Relaxed structures: Fm-3m Co2FeGa(110) on Pnma PrScO3(100)

2 cells of Co2FeGa(110) on 1 of PrScO3(100), with [001] along [001]; the film is strained by +0.5% and −0.8% in the plane and +0.1% along its normal. The learned potential PET-MAD placed the film on the substrate, for up to three pairs of terminations. DFT then relaxed up to 6 Å on each side of the interface, with the rest of the substrate held and the rest of the film rigid, and the same atoms of each slab alone.

The interface (24 Co, 12 Fe, 12 Ga, 42 O, 14 Pr and 14 Sc atoms), relaxed in r2SCAN+rVV10:
118
Lattice="5.6084 0 0 0 8.0379 0 0 0 44.8" pbc="T T F"
O 3.662 3.905 6.846
O 3.661 0.114 6.85
O 0.492 2.012 7.464
Pr 2.896 6.031 7.543
Sc 5.443 0.099 7.793
Sc 5.44 3.925 7.792
O 5.229 6.031 7.834
Pr 2.772 2.014 7.903
O 1.619 4.414 8.905
O 1.619 7.642 8.906
O 4.505 0.393 9.519
O 4.503 3.623 9.518
Pr 0.098 6.029 10.319
O 2.242 2.011 10.414
Sc 2.77 0.016 10.622
Sc 2.769 4.005 10.622
O 3.337 6.03 10.755
Pr 5.54 2.01 10.955
O 1.121 4.461 11.815
O 1.121 7.596 11.815
O 3.925 0.442 12.384
O 3.925 3.577 12.384
Pr 2.726 6.028 13.239
O 0.584 2.01 13.338
Sc 0 0 13.551
Sc 0 4.019 13.551
O 5.025 6.028 13.764
Pr 2.883 2.01 13.863
O 1.683 4.461 14.717
O 1.683 7.596 14.717
O 4.488 0.442 15.287
O 4.488 3.577 15.287
Pr 0.079 6.028 16.141
O 2.221 2.01 16.24
Sc 2.804 0 16.453
Sc 2.804 4.019 16.453
O 3.388 6.028 16.666
Pr 5.53 2.01 16.766
O 1.121 4.461 17.62
O 1.121 7.596 17.62
O 3.925 0.442 18.189
O 3.925 3.577 18.189
Pr 2.726 6.028 19.043
O 0.584 2.01 19.143
Sc 0 0 19.356
Sc 0 4.019 19.356
O 5.025 6.028 19.569
Pr 2.883 2.01 19.668
O 1.683 4.461 20.522
O 1.683 7.596 20.522
O 4.484 0.448 21.072
O 4.484 3.57 21.072
Pr 0.082 6.028 21.958
O 2.245 2.009 22.069
Sc 2.822 0.008 22.233
Sc 2.822 4.011 22.234
O 3.359 6.028 22.415
Pr 5.527 2.009 22.575
O 1.127 4.397 23.38
O 1.126 7.659 23.378
O 3.959 0.405 23.981
O 3.959 3.612 23.981
Pr 2.804 6.028 24.776
O 0.436 2.009 24.972
Sc 0.066 4.089 25.108
O 5.117 6.027 25.101
Sc 0.065 7.967 25.106
Pr 2.745 2.009 25.358
O 1.881 4.258 26.056
O 1.879 7.798 26.053
Co 0.278 2 28.03
Fe 1.729 4.005 27.952
Ga 4.524 4.011 28.041
Fe 1.731 8.034 27.95
Ga 4.525 8.026 28.04
Co 0.287 6.019 28.085
Co 3.132 6.019 28.126
Co 3.216 2 28.172
Ga 1.722 1.999 30.045
Co 0.349 4.012 30.03
Co 3.113 4.005 30.034
Co 0.349 8.024 30.03
Co 3.113 8.031 30.034
Fe 4.571 1.999 30.089
Ga 1.72 6.018 30.071
Fe 4.533 6.018 30.055
Ga 4.537 4.009 32.04
Ga 4.537 8.027 32.04
Co 0.342 1.999 32.068
Co 3.137 1.999 32.058
Fe 1.736 4.01 32.057
Co 0.328 6.018 32.063
Co 3.137 6.018 32.064
Fe 1.736 8.026 32.057
Ga 1.736 1.998 34.063
Fe 4.54 1.998 34.063
Co 0.333 4.008 34.063
Co 3.138 4.008 34.063
Ga 1.736 6.017 34.063
Fe 4.54 6.017 34.063
Co 0.333 8.027 34.063
Co 3.138 8.027 34.063
Co 0.333 1.998 36.064
Co 3.138 1.998 36.064
Fe 1.736 4.008 36.064
Ga 4.54 4.008 36.064
Co 0.333 6.017 36.064
Co 3.138 6.017 36.064
Fe 1.736 8.027 36.064
Ga 4.54 8.027 36.064
Ga 1.736 1.998 38.065
Fe 4.54 1.998 38.065
Co 0.333 4.008 38.065
Co 3.138 4.008 38.065
Ga 1.736 6.017 38.065
Fe 4.54 6.017 38.065
Co 0.333 8.027 38.065
Co 3.138 8.027 38.065

The strained slab of Fm-3m Co2FeGa(110) alone (24 Co, 12 Fe and 12 Ga atoms), relaxed in r2SCAN+rVV10:
48
Lattice="5.6084 0 0 0 8.0379 0 0 0 23.04" pbc="T T F"
Ga 4.559 4.006 6.403
Ga 4.559 8.025 6.403
Co 0.34 1.997 6.526
Co 3.17 1.997 6.526
Co 0.34 6.016 6.526
Co 3.17 6.016 6.526
Fe 1.755 4.006 6.576
Fe 1.755 8.025 6.576
Ga 1.755 1.997 8.527
Fe 4.559 1.997 8.506
Co 0.348 4.006 8.491
Co 3.162 4.006 8.491
Ga 1.755 6.016 8.527
Fe 4.559 6.016 8.506
Co 0.348 8.025 8.491
Co 3.162 8.025 8.491
Co 0.349 1.997 10.515
Co 3.162 1.997 10.515
Fe 1.755 4.006 10.515
Ga 4.559 4.006 10.513
Co 0.349 6.016 10.515
Co 3.162 6.016 10.515
Fe 1.755 8.025 10.515
Ga 4.559 8.025 10.513
Ga 1.755 1.997 12.521
Fe 4.559 1.997 12.521
Co 0.353 4.006 12.521
Co 3.157 4.006 12.521
Ga 1.755 6.016 12.521
Fe 4.559 6.016 12.521
Co 0.353 8.025 12.521
Co 3.157 8.025 12.521
Co 0.353 1.997 14.522
Co 3.157 1.997 14.522
Fe 1.755 4.006 14.522
Ga 4.559 4.006 14.522
Co 0.353 6.016 14.522
Co 3.157 6.016 14.522
Fe 1.755 8.025 14.522
Ga 4.559 8.025 14.522
Ga 1.755 1.997 16.523
Fe 4.559 1.997 16.523
Co 0.353 4.006 16.523
Co 3.157 4.006 16.523
Ga 1.755 6.016 16.523
Fe 4.559 6.016 16.523
Co 0.353 8.025 16.523
Co 3.157 8.025 16.523
